Relaxed structures: amorphous SiO2/HfO2 with an oxide layer of 50% Ba and 50% Be

Each slab has the added oxide between SiO2 below and HfO2 above. Learned potentials melted, quenched and relaxed it. DFT then relaxed only its middle, for up to 12 steps.

A slab (Ba4Be4Hf24O104Si24), relaxed in r2SCAN:
160
Lattice="10.5 0 0 0 10.5 0 0 0 30" pbc="T T F"
O 4.485 0.013 5.42
O 4.401 7.62 5.483
O 4.502 2.638 5.967
Si 3.951 9.093 6.019
O 2.312 8.982 6.06
O 3.802 5.15 6.162
Si 5.057 1.201 6.417
O 6.688 1.162 6.582
O 2.048 3.235 6.795
Si 3.596 3.694 6.811
Si 4.222 6.594 6.763
O 0.42 6.954 7.197
Si 1.615 8.083 7.269
O 10.227 4.294 7.42
O 8.996 0.065 7.469
O 5.656 6.439 7.506
O 4.698 9.013 7.483
O 8.428 6.353 7.696
O 2.917 7.122 7.678
Si 7.608 0.792 7.898
O 4.47 0.941 7.934
Si 0.862 3.185 7.895
Si 9.959 5.845 7.936
O 0.477 1.61 8.078
O 0.916 9.347 8.07
Si 10.395 0.1 8.331
O 4.059 3.789 8.358
Si 6.963 6.134 8.398
Si 5.059 10.08 8.631
O 6.933 4.547 8.689
O 8.03 2.126 8.77
O 6.671 10.283 8.797
O 1.39 3.783 9.321
Si 7.185 3.275 9.634
O 10.085 5.686 9.555
O 6.899 7.042 9.709
Si 4.258 3.128 9.824
O 5.782 2.498 9.895
O 4.326 9.593 9.92
O 10.077 10.437 9.92
O 3.289 1.919 10.273
Si 0.697 4.823 10.375
O 4.229 4.312 10.943
O 1.658 5.972 10.96
O 7.752 3.673 11.131
O 1.879 0.123 11.299
Si 7.076 7.495 11.252
Si 0.392 10.037 11.283
Si 4.238 9.04 11.43
O 0.52 8.417 11.512
O 0.089 3.896 11.571
O 5.581 8.137 11.631
O 8.178 8.543 11.612
Ba 7.052 0.352 11.684
O 3.093 7.973 11.657
Si 3.016 1.311 11.793
Si 1.654 7.311 11.903
O 7.302 6.143 12.162
O 4.158 10.493 12.213
O 9.911 0.162 12.432
Si 4.38 3.922 12.543
O 1.783 2.137 12.629
O 4.143 2.33 12.639
Si 7.437 4.547 12.55
Si 0.641 3.21 12.943
O 5.919 4.186 13.017
O 3.464 4.918 13.414
O 1.443 6.814 13.409
Be 2.032 5.415 13.732
O 6.209 9.61 13.721
O 8.437 4.402 13.795
Si 9.492 0.797 13.881
O 10.13 2.32 13.913
O 7.922 1.025 13.958
O 0.989 4.334 14.021
Be 4.784 10.202 14.004
Ba 5.223 6.944 14.209
Ba 9.328 7.838 14.179
O 3.494 9.302 14.337
Be 6.811 0.125 14.766
O 5.143 0.896 15.025
O 10.099 10.399 15.041
O 7.328 7.129 15.513
Ba 2.314 1.975 15.683
Hf 9.37 3.687 15.668
Si 3.582 8.9 15.898
O 3.027 7.41 16.159
O 5.185 8.88 16.163
O 7.36 10.222 16.259
O 0.603 3.657 16.572
O 8.759 2.101 16.673
O 3.15 10.155 16.836
Hf 5.213 0.641 16.987
Hf 6.94 8.213 17.042
Hf 9.405 0.085 17.073
O 9.359 8.522 17.052
O 3.509 4.638 17.229
O 8.842 4.626 17.314
O 6.112 2.501 17.367
O 0.761 0.578 17.556
O 3.713 1.766 17.906
Hf 3.221 6.549 18.001
O 5.285 7.057 17.981
O 1.08 6.379 18.076
Hf 7.811 3.093 18.428
Hf 4.609 3.535 18.442
Hf 0.337 4.452 18.439
O 5.862 9.905 18.428
O 7.802 7.171 18.652
Hf 9.886 7.574 18.806
Hf 2.152 10.336 18.824
O 3.068 8.447 18.875
O 8.74 10.401 19
O 6.516 4.526 19.051
O 9.647 2.972 19.436
O 0.635 9.049 19.595
O 4.074 5.382 19.682
Hf 6.154 6.452 19.691
O 9.905 5.711 19.768
O 6.887 1.966 19.874
O 1.605 3.836 19.877
Hf 7.016 10.35 19.888
Be 3.818 8.805 20.189
O 4.286 2.791 20.346
O 1.43 0.963 20.394
O 3.72 10.34 20.464
O 6.713 8.484 20.644
O 9.371 7.844 20.832
Hf 0.387 2.54 21.106
O 3.971 7.749 21.241
Hf 3.128 4.306 21.305
Hf 10.46 9.513 21.589
Hf 5.789 2.51 21.653
Hf 0 6.077 21.686
O 6.544 6.135 21.677
O 6.595 0.468 21.765
O 2.05 5.838 21.91
Hf 2.954 0.747 22.145
O 10.144 4.172 22.191
Hf 7.816 7.79 22.226
O 10.102 1.004 22.287
O 2.202 2.675 22.317
O 4.836 4.299 22.419
O 1.668 9.802 22.448
O 7.624 2.879 22.482
O 0.582 7.713 22.696
Hf 2.673 7.871 22.7
O 8.758 9.47 22.843
O 8.88 6.212 22.932
O 4.67 1.49 22.968
Hf 8.392 1.128 23.403
Hf 5.477 6.012 23.442
O 3.79 9.603 23.4
Hf 5.71 10.055 23.382
Hf 8.516 4.255 23.617
O 6.275 8.083 23.552
O 3.723 6.744 23.944
O 6.862 5.013 24.416
O 9.114 2.599 24.521
O 6.95 0.436 24.572

A slab (Ba4Be4Hf24O104Si24), relaxed in r2SCAN:
160
Lattice="10.5 0 0 0 10.5 0 0 0 29" pbc="T T F"
O 0.985 2.749 5.373
O 1.237 5.369 5.5
O 4.037 5.784 5.571
O 2.121 0.061 5.747
O 10.129 0.573 5.748
O 2.299 7.861 5.725
O 9.185 4.072 5.956
Si 2.515 6.272 6.048
Si 1.067 1.28 6.082
O 7.373 2.01 6.135
Si 0.334 4.105 6.071
O 6.572 4.59 6.059
O 6.233 7.219 6.119
O 8.583 8.67 6.053
Si 5.492 5.781 6.385
Si 7.741 3.559 6.587
Si 1.964 9.177 6.622
O 6.373 9.893 6.592
Si 9.562 9.841 6.661
Si 7.108 8.425 6.752
Si 7.122 0.737 7.151
O 0.416 9.106 7.172
O 8.574 0.166 7.678
O 1.441 1.63 7.651
O 0.587 4.054 7.671
O 2.531 6.176 7.666
O 5.068 5.57 7.946
O 2.905 9.26 7.948
O 7.752 3.458 8.243
O 3.155 3.699 8.216
O 7.347 8.009 8.311
O 6.284 1.317 8.407
Si 1.657 3.068 8.388
Si 3.575 5.255 8.5
Si 6.784 2.624 9.271
O 9.658 8.013 9.297
O 5.58 3.624 9.593
Si 2.478 9.375 9.557
O 1.383 0.088 9.718
Si 8.113 7.684 9.654
O 1.521 2.773 9.949
O 3.687 5.337 10.121
O 8.07 6.126 10.122
O 1.625 8.041 10.089
Si 0.099 8.067 10.603
Si 1.222 1.354 10.689
O 7.36 2.22 10.736
O 3.597 9.495 10.679
Si 4.772 4.259 10.811
O 7.702 8.582 10.952
O 9.625 4.256 11.23
O 10.27 1.657 11.3
Si 8.965 5.713 11.434
O 3.981 3.054 11.481
O 10.246 6.75 11.509
O 10.134 9.373 11.475
O 5.605 5.142 11.829
O 2.278 1.139 11.902
Si 8.608 9.34 12.094
Be 3.314 10.106 12.126
Si 10.029 3.017 12.185
Si 7.443 1.829 12.323
Ba 3.298 6.924 12.313
O 7.8 0.235 12.381
Si 3.616 1.917 12.556
O 4.452 0.565 12.672
O 8.006 5.766 12.728
O 8.719 2.575 13.031
Si 6.4 5.818 13.139
O 6.296 2.246 13.341
O 0.657 3.268 13.262
O 5.754 7.261 13.309
O 2.67 9.222 13.298
O 8.698 8.652 13.523
Be 1.992 3.934 13.676
O 2.216 5.377 13.844
O 3.159 2.785 13.852
O 6.136 4.845 14.379
Ba 5.984 9.576 14.372
Be 9.502 8.91 14.809
Si 2.076 9.473 14.805
O 0.581 8.786 14.957
O 1.897 0.559 15.095
Hf 6.051 3.078 15.248
Ba 9.944 1.654 15.387
O 4.972 1.264 15.455
Hf 3.194 1.976 15.827
Ba 1.097 6.179 15.862
O 3.239 8.885 15.86
O 8.522 9.487 15.903
O 7.851 3.308 16.084
O 1.428 3.274 16.229
O 4.38 3.628 16.344
O 2.991 6.69 17.58
O 9.57 7.173 17.571
O 2.66 1.536 17.744
Hf 3.997 8.42 17.722
O 6.315 2.033 17.769
Be 4.473 4.112 17.803
O 6.17 7.786 17.758
Hf 8.507 8.847 17.76
O 9.741 2.454 17.991
Hf 7.723 3.387 18.089
Hf 1.338 3.13 18.182
O 10.115 9.975 18.165
O 5.857 4.675 18.276
O 4.809 10.122 18.642
O 3.145 4.147 18.692
O 0.716 4.973 18.704
O 2.533 9.198 18.786
O 8.181 5.052 19.103
O 7.813 10.219 19.114
Hf 6.37 6.395 19.194
Hf 6.159 0.89 19.334
Hf 9.762 6.292 19.334
Hf 2.968 0.493 19.398
Hf 9.598 0.908 19.352
Hf 2.587 5.993 19.362
O 1.061 1.733 19.8
O 4.449 7.042 19.765
O 8.067 7.491 19.823
O 7.936 2.172 19.856
O 1.013 7.186 19.935
O 4.456 1.851 19.959
O 2.739 0.786 21.508
O 6.248 0.789 21.506
O 9.749 0.788 21.502
O 2.737 6.037 21.51
O 6.246 6.042 21.506
O 9.744 6.042 21.512
O 2.742 3.31 21.708
O 6.244 3.313 21.698
O 9.743 3.316 21.7
O 2.752 8.563 21.705
O 6.251 8.566 21.696
O 9.754 8.563 21.704
Hf 0.991 2.196 21.991
Hf 4.494 2.198 21.993
Hf 7.996 2.198 21.987
Hf 1.001 7.446 21.998
Hf 4.501 7.449 21.991
Hf 8 7.449 21.992
Hf 2.743 4.781 23.093
Hf 6.246 4.783 23.087
Hf 9.743 4.782 23.093
Hf 2.752 10.031 23.093
Hf 6.253 10.031 23.088
Hf 9.754 10.034 23.089
O 0.995 0.82 23.463
O 4.497 0.822 23.461
O 8.005 0.822 23.457
O 0.989 3.629 23.52
O 4.497 3.633 23.518
O 7.992 3.632 23.516
O 0.995 6.071 23.47
O 4.493 6.073 23.459
O 7.992 6.074 23.465
O 1.005 8.879 23.525
O 4.507 8.881 23.52
O 8 8.882 23.518

A slab (Ba4Be4Hf24O104Si24), relaxed in r2SCAN:
160
Lattice="10.5 0 0 0 10.5 0 0 0 29" pbc="T T F"
O 5.09 1.649 5.4
O 2.459 2.173 5.416
O 3.092 10.142 5.383
O 7.808 2.2 5.665
O 2.63 7.328 5.69
Si 3.602 1.123 5.885
O 6.095 4.151 5.927
O 10.441 2.784 5.98
O 9.418 0.23 6.143
Si 6.279 2.517 6.117
O 2.141 4.635 6.073
O 0.182 6.115 6.135
Si 3.26 8.761 6.233
Si 1.507 3.139 6.312
Si 9.194 1.832 6.441
Si 1.749 6.162 6.466
O 4.846 8.746 6.456
O 8.343 5.433 6.572
O 9.32 8.074 6.7
Si 6.777 5.261 6.917
O 6.265 6.781 6.872
O 7.219 9.412 6.995
Si 9.443 6.507 7.071
Si 8.832 9.543 7.096
Si 6.088 8.315 7.362
O 3.617 1.126 7.516
O 6.202 2.205 7.716
O 2.619 8.9 7.711
O 1.699 2.822 7.907
O 8.988 1.961 8.066
O 1.749 6.509 8.073
O 6.53 4.688 8.417
Si 3.077 2.262 8.543
O 4.138 3.494 8.643
O 9.324 9.931 8.595
O 9.465 6.393 8.703
Si 5.746 3.326 8.794
Si 2.61 7.685 8.785
O 5.972 8.357 8.995
O 3.969 6.852 9.099
Si 9.211 0.914 9.277
O 0.113 1.324 9.902
O 2.693 1.456 9.929
Si 5.144 7.413 10.021
O 2.075 8.388 10.057
O 6.445 3.022 10.211
Si 9.82 6.35 10.328
O 8.069 1.038 10.454
O 6.109 6.307 10.593
O 0.346 5.195 10.791
Si 1.383 1.117 10.853
O 10.295 7.819 10.971
O 8.513 6.046 11.218
Si 7.441 2.344 11.278
O 4.482 8.297 11.254
Si 1.179 8.56 11.347
O 1.166 10.16 11.569
O 4.036 3.259 11.763
O 3.702 5.937 11.866
Si 7.065 6.173 11.884
O 1.264 2.126 12.092
O 8.649 3.018 12.127
Be 3.325 4.529 12.224
O 6.334 1.848 12.396
Hf 0.479 3.91 12.375
Si 3.613 7.413 12.417
O 2.049 7.929 12.565
O 6.712 4.804 12.66
Ba 6.051 9.774 12.691
Si 4.809 2.427 12.855
O 6.876 7.364 12.933
O 2.138 4.453 13.251
O 4.178 1.119 13.539
Be 8.683 3.377 13.748
O 4.332 7.674 13.819
O 5.074 3.463 14.133
O 10.133 3.621 14.09
Si 6.349 4.51 14.227
Be 5.888 7.306 14.277
O 7.556 3.586 14.778
Ba 1.937 1.682 14.963
O 5.843 5.84 14.964
O 6.3 8.714 15.081
Ba 3.139 5.693 15.411
Ba 5.523 1.364 15.919
Si 7.334 8.775 16.293
O 8.205 10.163 16.292
O 3.527 3.315 16.427
O 3.422 0.104 16.456
O 8.112 7.373 16.469
O 6.546 9.054 17.772
O 1.69 5.031 17.902
O 9.653 1.806 17.972
O 9.55 5.123 17.999
O 1.338 8.926 18.007
O 7.071 1.798 18.091
O 7.037 5.032 18.135
O 2.036 1.71 18.203
Hf 2.88 10.164 18.239
Hf 8.453 0.123 18.294
Hf 2.989 3.588 18.263
Hf 8.367 6.741 18.324
Hf 8.498 3.458 18.47
O 9.045 8.702 18.532
O 4.069 5.702 18.857
O 3.926 8.321 18.949
O 4.668 0.237 19.243
Be 3.213 6.959 19.195
O 4.732 3.263 19.309
Hf 0.553 5.214 19.549
Hf 0.58 1.722 19.623
Hf 5.763 5.081 19.62
Hf 0.293 8.728 19.644
Hf 5.718 8.894 19.564
Hf 5.896 1.708 19.717
O 9.856 0.1 19.826
O 9.84 6.838 19.837
O 9.871 3.466 19.907
O 6.782 7.023 19.873
O 7.177 3.441 20.148
O 1.892 3.512 20.122
O 1.926 6.921 20.064
O 1.856 10.468 20.142
O 7.128 10.462 20.066
O 0.704 1.73 21.751
O 5.953 1.725 21.763
O 0.699 5.225 21.752
O 5.949 5.219 21.765
O 0.701 8.727 21.753
O 5.95 8.716 21.765
O 3.233 1.724 21.947
O 3.228 5.229 21.949
O 3.23 8.727 21.949
O 8.481 1.722 21.957
O 8.475 5.22 21.965
O 8.479 8.722 21.96
Hf 2.115 3.476 22.23
Hf 2.114 6.977 22.233
Hf 2.115 10.476 22.233
Hf 7.367 10.472 22.247
Hf 7.364 3.47 22.252
Hf 7.364 6.971 22.251
Hf 4.699 1.723 23.344
Hf 9.956 1.723 23.342
Hf 4.697 5.224 23.345
Hf 9.956 5.221 23.344
Hf 4.697 8.723 23.345
Hf 9.954 8.723 23.343
O 0.751 3.476 23.709
O 5.994 3.47 23.724
O 0.75 6.974 23.71
O 5.995 6.968 23.724
O 0.749 10.478 23.708
O 5.994 10.472 23.714
O 3.552 3.475 23.76
O 8.809 3.47 23.777
O 3.552 6.977 23.765
O 8.81 6.974 23.773
O 3.551 10.475 23.767
O 8.808 10.474 23.773

A slab (Ba4Be4Hf24O104Si24), relaxed in r2SCAN:
160
Lattice="10.5 0 0 0 10.5 0 0 0 29" pbc="T T F"
O 4.387 8.602 5.405
O 2.157 7.042 5.545
O 7.006 9.18 5.57
O 1.742 9.541 5.623
O 4.971 0.527 5.815
O 9.665 8.575 5.832
Si 2.89 8.423 5.98
Si 5.517 9.542 6.122
O 10.315 5.756 6.225
O 5.868 2.868 6.259
O 2.182 4.626 6.285
O 7.888 6.806 6.329
O 10.125 0.453 6.353
O 8.047 4.34 6.429
Si 8.16 8.385 6.404
Si 0.329 9.527 6.442
Si 1.388 6 6.522
O 3.144 2.26 6.568
Si 4.702 1.822 6.726
O 0.4 2.81 6.743
Si 8.85 5.644 6.893
Si 1.938 3.24 7.047
Si 7.188 3.207 7.151
Si 9.874 1.693 7.324
O 8.286 2.009 7.307
O 3.113 8.473 7.597
O 5.635 9.435 7.735
O 8.072 8.752 7.998
O 0.643 9.047 7.98
O 1.496 6.551 8.054
O 4.987 1.571 8.319
O 8.966 5.626 8.517
Si 1.843 8.073 8.521
O 1.97 3.516 8.632
O 6.578 3.609 8.621
O 10.328 1.296 8.809
Si 6.776 9.222 8.862
Si 5.408 2.755 9.363
O 7.069 0.076 9.715
O 4.17 3.646 9.858
O 6.437 8.098 9.959
O 9.814 3.606 10.066
Si 2.536 3.832 10.108
Si 9.395 5.198 10.058
O 2.13 7.944 10.089
Si 0.094 2.162 10.21
O 0.008 6.274 10.573
O 5.982 2.178 10.742
O 1.593 2.639 10.812
O 2.49 5.212 10.831
Si 6.157 0.58 10.985
O 4.681 10.367 10.958
Ba 4.765 6.359 11.076
O 8.259 5.341 11.222
Si 0.967 7.439 11.154
Be 0.589 10.213 11.2
O 10.19 1.02 11.299
O 0.046 8.778 11.291
O 2.039 10.432 11.479
Ba 8.102 8.811 11.853
Si 3.512 10.387 12.103
O 6.898 0.426 12.361
O 1.67 7.161 12.591
O 6.197 4.874 12.719
Si 7.744 5.24 12.806
O 3.605 8.936 12.908
O 3.659 1.128 13.098
Ba 1.229 1.718 13.443
O 7.87 6.758 13.446
Ba 5.778 2.484 13.619
Si 2.714 7.815 13.647
O 8.621 4.263 13.815
O 3.859 6.721 14.047
O 0.966 3.977 14.685
O 6.891 9.367 14.717
O 1.864 8.316 14.94
O 4.06 4.19 14.951
Hf 7.793 7.783 15.185
O 9.705 8.359 15.196
Si 4.247 5.757 15.309
Hf 9.718 4.209 15.564
Be 7.003 0.07 15.7
O 6 1.256 15.91
O 5.756 6.223 15.904
Si 0.606 8.474 15.971
O 2.092 1.695 16.113
Hf 2.388 3.629 16.148
O 8.486 5.825 16.248
O 9.266 2.515 16.358
O 3.019 5.94 16.392
Be 6.954 5.31 16.478
O 8.266 0.128 16.559
O 0.895 9.788 16.867
Be 1.806 0.575 17.104
O 6.745 4.064 17.248
O 0.742 4.165 17.243
O 0.563 7.302 17.163
O 7.444 8.081 17.191
Si 8.779 1.346 17.437
Hf 5.685 2.213 17.559
O 3.908 3.345 17.586
O 3.972 8.511 17.673
Hf 2.519 7.043 18.089
Hf 8.982 7.073 18.136
Hf 5.749 7.478 18.166
O 7.593 2.039 18.337
O 9.96 0.879 18.473
O 2.223 0.358 18.629
O 5.036 0.764 18.703
O 4.361 6.115 18.664
O 7.168 6.166 18.823
O 9.47 5.402 18.975
Hf 7.624 4.132 19.203
Hf 0.513 4.105 19.264
Hf 3.814 4.314 19.342
O 2.006 5.569 19.277
Hf 3.926 9.844 19.273
Hf 0.492 9.913 19.262
O 9.577 8.435 19.452
O 2.131 8.456 19.642
O 5.695 3.458 19.692
O 2.214 3.091 19.795
O 9.307 3.136 19.825
O 5.574 8.541 19.758
O 0.471 4.429 21.403
O 3.972 4.43 21.405
O 7.474 4.426 21.404
O 0.48 9.68 21.399
O 3.979 9.675 21.4
O 7.473 9.678 21.402
O 0.472 1.904 21.597
O 3.975 1.901 21.59
O 7.47 1.901 21.595
O 7.477 7.148 21.592
O 0.469 7.152 21.598
O 3.973 7.15 21.601
Hf 2.224 3.019 21.883
Hf 5.722 3.021 21.885
Hf 9.221 3.018 21.885
Hf 2.222 8.266 21.883
Hf 5.726 8.266 21.884
Hf 9.222 8.268 21.883
Hf 0.474 0.431 22.983
Hf 3.975 0.431 22.982
Hf 7.472 0.433 22.986
Hf 0.468 5.681 22.988
Hf 3.97 5.68 22.99
Hf 7.473 5.682 22.987
O 2.227 1.577 23.407
O 5.721 1.582 23.413
O 9.221 1.581 23.412
O 2.22 4.385 23.359
O 5.72 4.388 23.36
O 9.22 4.388 23.359
O 2.216 6.827 23.413
O 5.725 6.83 23.411
O 9.219 6.833 23.418
O 2.227 9.635 23.354
O 5.726 9.638 23.356
O 9.227 9.641 23.351

A slab (Ba4Be4Hf24O104Si24), relaxed in r2SCAN:
160
Lattice="10.5 0 0 0 10.5 0 0 0 29" pbc="T T F"
O 2.104 0.169 5.521
O 1.002 2.716 5.458
O 2.278 7.878 5.48
O 9.487 4.816 5.575
O 1.642 5.239 5.587
O 3.65 2.209 5.723
O 10.461 9.365 5.783
Si 0.465 4.179 6
Si 2.14 1.703 6.073
Si 1.547 9.244 6.062
O 7.857 9.764 6.129
O 6.905 5.936 6.223
O 4.192 6.049 6.165
Si 2.596 6.413 6.185
O 9.032 7.354 6.166
O 5.622 3.816 6.322
Si 8.516 5.862 6.436
O 6.033 1.217 6.495
Si 9.152 8.893 6.594
Si 4.952 2.414 6.671
Si 5.515 5.344 6.838
Si 6.982 0.121 7.197
O 0.287 3.91 7.59
O 2.01 1.713 7.709
O 2.138 6.531 7.74
O 1.738 9.137 7.665
O 8.753 5.523 8.001
O 6.092 9.52 8.027
O 8.085 0.843 8.181
O 4.447 2.524 8.222
O 9.304 9.105 8.23
O 5.449 5.414 8.474
O 3.814 0.083 8.589
Si 2.284 7.912 8.562
Si 9.769 4.477 8.691
Si 3.244 1.565 8.751
O 3.886 8.082 8.811
Si 4.805 9.402 8.998
Si 8.943 10.304 9.225
O 0.212 5.473 9.607
O 8.868 3.656 9.808
Si 5.353 4.982 10.046
O 1.691 8.212 10.005
O 10.422 10.362 9.969
O 2.782 2.089 10.184
O 8.013 9.905 10.469
O 5.072 3.437 10.555
O 6.851 5.291 10.621
O 5.114 9.737 10.566
O 4.043 5.756 10.654
Si 0.545 9.054 10.773
Si 8.133 4.411 11.12
Si 0.055 6.181 11.056
O 10.072 7.75 11.08
Si 3.828 2.683 11.281
O 9.329 5.347 11.769
O 1.513 5.94 11.768
Si 3.064 5.454 11.941
Si 5.164 0.036 12.003
O 4.23 1.38 12.14
O 2.993 3.792 12.132
O 1.136 9.667 12.144
Si 7.918 10.189 12.073
O 6.655 0.682 12.166
O 7.653 3.41 12.287
O 9.307 0.244 12.701
O 7.495 8.87 12.925
O 3.739 6.059 13.237
O 4.867 9.486 13.179
Si 0.137 10.021 13.42
Ba 0.447 3.245 13.604
Be 6.043 8.606 13.588
Si 7.199 3.61 13.893
O 6.184 4.888 14.021
O 10.232 8.586 14.034
Be 4.758 5.496 14.242
O 0.834 0.502 14.44
O 8.604 3.799 14.687
O 0.853 5.499 14.714
O 6.377 7.657 14.71
O 6.609 2.375 14.757
Hf 8.409 8.147 14.784
Ba 2.604 7.744 15.086
O 4.484 5.858 15.709
O 1.473 2.555 15.768
O 8.508 6.449 15.784
Be 0.646 1.224 15.935
Ba 4.318 1.302 16.072
Hf 6.375 6.137 16.172
O 8.419 9.381 16.184
O 9.51 1.335 16.317
Hf 10.4 5.67 16.305
Hf 8.034 2.645 16.432
O 4.245 9.263 16.438
O 0.687 7.413 17.01
Be 1.774 3.196 17.088
O 9.34 4.105 17.135
O 6.596 4.375 17.187
O 1.083 0.303 17.28
O 6.637 1.397 17.311
O 1.169 4.54 17.634
Hf 9.696 10.005 17.59
O 6.289 7.468 17.664
O 2.784 2.473 18.033
Hf 4.511 8.786 18.245
O 3.006 7.514 18.577
O 9.267 8.197 18.639
O 3.651 10.447 18.899
O 8.762 0.343 18.983
Hf 10.048 4.133 19.038
Hf 1.04 7.718 18.975
Hf 1.946 0.912 19.07
O 8.32 2.894 19.07
Hf 6.96 0.96 19.201
Hf 6.874 4.287 19.202
Ba 3.299 4.821 19.171
O 8.432 5.657 19.258
Hf 7.542 7.501 19.278
O 6.192 9.464 19.521
O 0.793 9.628 19.598
O 0.609 2.546 19.707
O 5.761 2.636 19.74
O 0.573 5.938 19.738
O 5.847 6.004 19.76
O 1.916 0.802 21.365
O 7.163 0.798 21.353
O 1.919 4.3 21.372
O 7.166 4.305 21.356
O 1.916 7.795 21.365
O 7.164 7.797 21.36
O 4.636 0.791 21.553
O 9.892 0.801 21.555
O 4.641 4.294 21.562
O 9.893 4.297 21.559
O 4.64 7.791 21.559
O 9.891 7.799 21.553
Hf 5.752 2.543 21.837
Hf 5.758 6.044 21.847
Hf 0.507 9.548 21.845
Hf 5.754 9.543 21.842
Hf 0.509 2.549 21.854
Hf 0.51 6.048 21.85
Hf 8.419 0.798 22.939
Hf 8.419 4.297 22.942
Hf 8.422 7.798 22.942
Hf 3.172 0.79 22.95
Hf 3.175 4.291 22.955
Hf 3.172 7.79 22.951
O 1.88 2.542 23.328
O 7.128 2.55 23.305
O 1.88 6.05 23.327
O 7.129 6.049 23.321
O 1.88 9.547 23.316
O 7.128 9.554 23.311
O 4.324 2.537 23.372
O 9.568 2.546 23.375
O 4.324 6.039 23.378
O 9.569 6.05 23.368
O 4.323 9.54 23.375
O 9.569 9.548 23.368

A slab (Ba4Be4Hf24O104Si24), relaxed in r2SCAN:
160
Lattice="10.5 0 0 0 10.5 0 0 0 29" pbc="T T F"
O 3.56 4.599 5.358
O 1.228 3.155 5.561
O 6.222 5.467 5.612
O 5.62 2.829 5.684
O 1.014 5.761 5.711
O 0.452 0.403 5.955
Si 5.069 4.354 6.004
Si 2.032 4.522 6.009
O 8.871 6.285 6.025
O 6.392 0.08 6.069
O 6.923 8.059 6.133
O 0.21 8.219 6.215
Si 7.275 6.494 6.367
Si 0.953 1.858 6.522
Si 10.4 6.647 6.512
Si 6.131 1.59 6.636
Si 7.186 9.444 6.948
Si 10.399 9.663 6.888
O 2.431 1.623 7.131
O 8.786 9.761 7.058
O 7.603 1.926 7.195
O 10.278 2.245 7.576
O 4.848 4.446 7.611
O 2.263 4.556 7.621
O 5.017 1.381 7.789
O 8.531 4.134 7.951
O 7.056 6.276 7.958
Si 8.781 2.547 8.083
O 0.083 6.417 8.122
Si 3.51 1.493 8.323
O 0.661 9.747 8.333
O 6.623 9.384 8.483
Si 3.548 4.322 8.58
Si 7.683 5.137 8.889
O 3.064 0.186 9.132
O 3.448 2.837 9.228
O 8.7 2.146 9.626
Si 10.359 5.877 9.631
Si 1.734 9.855 9.591
O 6.551 4.412 9.783
O 3.57 5.331 9.818
O 8.763 5.802 9.889
O 0.48 4.39 9.983
Si 6.365 9.561 10.076
O 2.502 8.52 10.166
O 6.806 0.569 10.542
O 4.844 9.572 10.595
O 0.868 0.109 10.745
O 0.485 6.874 10.729
Si 7.919 1.666 10.928
O 7.117 8.366 10.914
Si 3.774 8.51 11.24
Si 6.453 4.358 11.407
Si 3.488 4.93 11.395
O 4.828 7.205 11.374
Si 0.867 3.842 11.478
O 2.471 3.676 11.637
O 8.936 0.791 11.847
O 7.248 2.939 11.754
O 0.246 2.444 11.86
O 4.908 4.325 11.898
Si 0.098 0.823 11.99
O 7.014 5.78 11.982
Si 6.363 7.312 11.97
O 2.69 6.136 12.142
Si 1.082 6.495 12.205
O 0.391 5.014 12.543
O 3.224 8.895 12.677
O 0.821 7.617 13.272
O 0.534 0.283 13.401
O 6.482 7.892 13.448
Be 2.009 8.637 13.638
Ba 7.022 10.459 13.656
O 8.957 9.468 14.503
Be 10.233 10.247 14.654
Ba 8.764 7.078 14.883
O 2.271 8.806 15.098
Ba 4.595 7.8 15.432
Ba 2.454 3.084 15.511
O 5.25 3.188 15.472
O 0.427 0.083 16.009
O 6.693 0.879 15.997
O 3.945 0.956 16.032
O 3.872 5.378 16.049
O 6.72 5.654 16.028
Be 5.378 4.69 16.137
Be 1.651 9.63 16.144
Si 5.354 1.766 16.19
O 1.721 4.371 17.71
O 8.974 6.961 17.72
O 2.059 9.61 17.659
O 8.801 9.69 17.748
O 1.875 1.679 17.835
O 5.4 4.472 17.837
O 8.953 4.467 17.8
O 5.359 9.768 17.824
O 8.899 1.687 17.855
O 5.365 1.855 17.86
O 1.811 6.884 17.873
O 5.225 7.027 17.873
Hf 0.028 0.401 18.021
Hf 7.177 5.639 18.009
Hf 7.187 0.377 18.11
Hf 3.559 5.644 18.075
Hf 3.612 0.397 18.171
Hf 0.117 5.615 18.303
Hf 1.907 8.277 19.349
Hf 8.852 8.3 19.305
Hf 1.834 3.015 19.364
Hf 8.873 3.052 19.354
Hf 5.391 3.16 19.429
Hf 5.362 8.336 19.369
O 0.158 9.412 19.424
O 3.565 4.175 19.521
O 7.155 4.197 19.57
O 3.594 9.449 19.631
O 7.133 9.44 19.592
O 0.125 4.194 19.716
O 7.152 6.922 19.713
O 0.125 1.655 19.781
O 3.635 1.661 19.799
O 7.098 1.658 19.769
O 0.082 6.914 19.842
O 3.577 6.909 19.819
O 1.858 2.801 21.481
O 5.361 2.804 21.478
O 8.852 2.807 21.482
O 1.875 8.05 21.474
O 5.368 8.053 21.474
O 8.86 8.055 21.481
O 1.863 0.275 21.67
O 5.367 0.278 21.669
O 8.865 0.277 21.673
O 1.867 5.523 21.674
O 5.367 5.525 21.677
O 8.867 5.529 21.684
Hf 0.114 1.391 21.963
Hf 3.615 1.392 21.959
Hf 7.115 1.396 21.961
Hf 0.119 6.638 21.964
Hf 3.619 6.641 21.96
Hf 7.115 6.644 21.966
Hf 1.865 4.055 23.067
Hf 5.364 4.055 23.066
Hf 8.862 4.056 23.071
Hf 1.869 9.303 23.059
Hf 5.368 9.306 23.059
Hf 8.866 9.307 23.064
O 0.109 2.759 23.437
O 3.614 2.761 23.433
O 7.108 2.763 23.439
O 0.124 8.009 23.431
O 3.622 8.012 23.432
O 7.112 8.014 23.438
O 0.119 5.201 23.496
O 3.613 5.204 23.492
O 7.114 5.206 23.496
O 0.117 10.45 23.49
O 3.616 10.454 23.484
O 7.118 10.456 23.487
